Computed properties of YbHOSe (P21/m)

This crystal was built from LuHOSe (P21/m; itself a constructed crystal) by replacing Lu by Yb.

How was it computed?
The geometry is from r2SCAN (VASP, 520 eV cutoff) under symmetry constraints. Single-point runs followed with the hybrid HSE06 (VASP). Values from PBEsol (VASP) follow a separate relaxation.

Computing times, on virtual CPUs of a shared Intel Xeon server
Method | k-points | One run
r2SCAN (VASP) | 5×6×4 | 2.7 min on 1 CPU
PBEsol (VASP) | 5×6×4 | 68 s on 1 CPU
MS2 (VASP) | 5×6×4 | 3.5 min on 1 CPU
HSE06 (VASP) | 3×4×3 | 2.9 min on 8 CPUs
HSE12s (VASP) | 3×4×3 | 2.7 min on 8 CPUs
One run is the wall time to compute the 8-atom cell from scratch, at fixed geometry with those k-points, plus any analysis of its bands, orbitals and charges, which differs between methods. Semilocal runs correct the energies, forces and stresses of HSE06 (VASP) and HSE12s (VASP) for a coarse k-mesh, and a single run's time leaves them out.

r2SCAN: The 4f electrons are frozen in the core as in Yb3+, so there are no 4f levels or moments. HSE06: The 4f electrons are frozen in the core as in Yb3+, so there are no 4f levels or moments. PBEsol: The 4f electrons are frozen in the core as in Yb3+, so there are no 4f levels or moments. r2SCAN (VASP): The Yb_3 pseudopotential probably shares the error of its neighbour Lu_3, which makes bonds to O and F up to about 1% shorter than in all-electron runs with the same functional, and volumes up to 4% smaller. PBEsol (VASP): The Yb_3 pseudopotential probably shares the error of its neighbour Lu_3, which makes bonds to O and F up to about 1% shorter than in all-electron runs with the same functional, and volumes up to 4% smaller. The HSE06 k-mesh is coarse, which can put its gap about 0.05 eV off.

What does the calculation predict?
Method | Band gap (eV) | Formation energy (eV/atom) | Volume per atom (Å³) | Mean static permittivity
r2SCAN | 2.61 | −2.215 | 15.78 | n/a
HSE06 | 3.13 | n/a | n/a | n/a
PBEsol | 2.07 | −2.045 | 15.40 | 14.0

In r2SCAN the gap is indirect; the valence edge is mainly Se p; the conduction edge is mainly Yb d. The machine-learned potential SevenNet-0 has no result, as it relaxes the crystal to another structure.

What is known of its stability?
At 0 K, PBEsol finds no imaginary vibration at the zone centre.

Where are the atoms?
The crystal is monoclinic (P21/m). Its primitive cell in fractional coordinates:
a, b, c = 5.599, 3.918, 6.316 Å; α, β, γ = 90°, 114.34°, 90°
H 0.6536 0.75 0.8909
H 0.3464 0.25 0.1091
O 0.8333 0.75 0.9033
O 0.1667 0.25 0.0967
Se 0.6858 0.75 0.3524
Se 0.3142 0.25 0.6476
Yb 0.1443 0.75 0.276
Yb 0.8557 0.25 0.724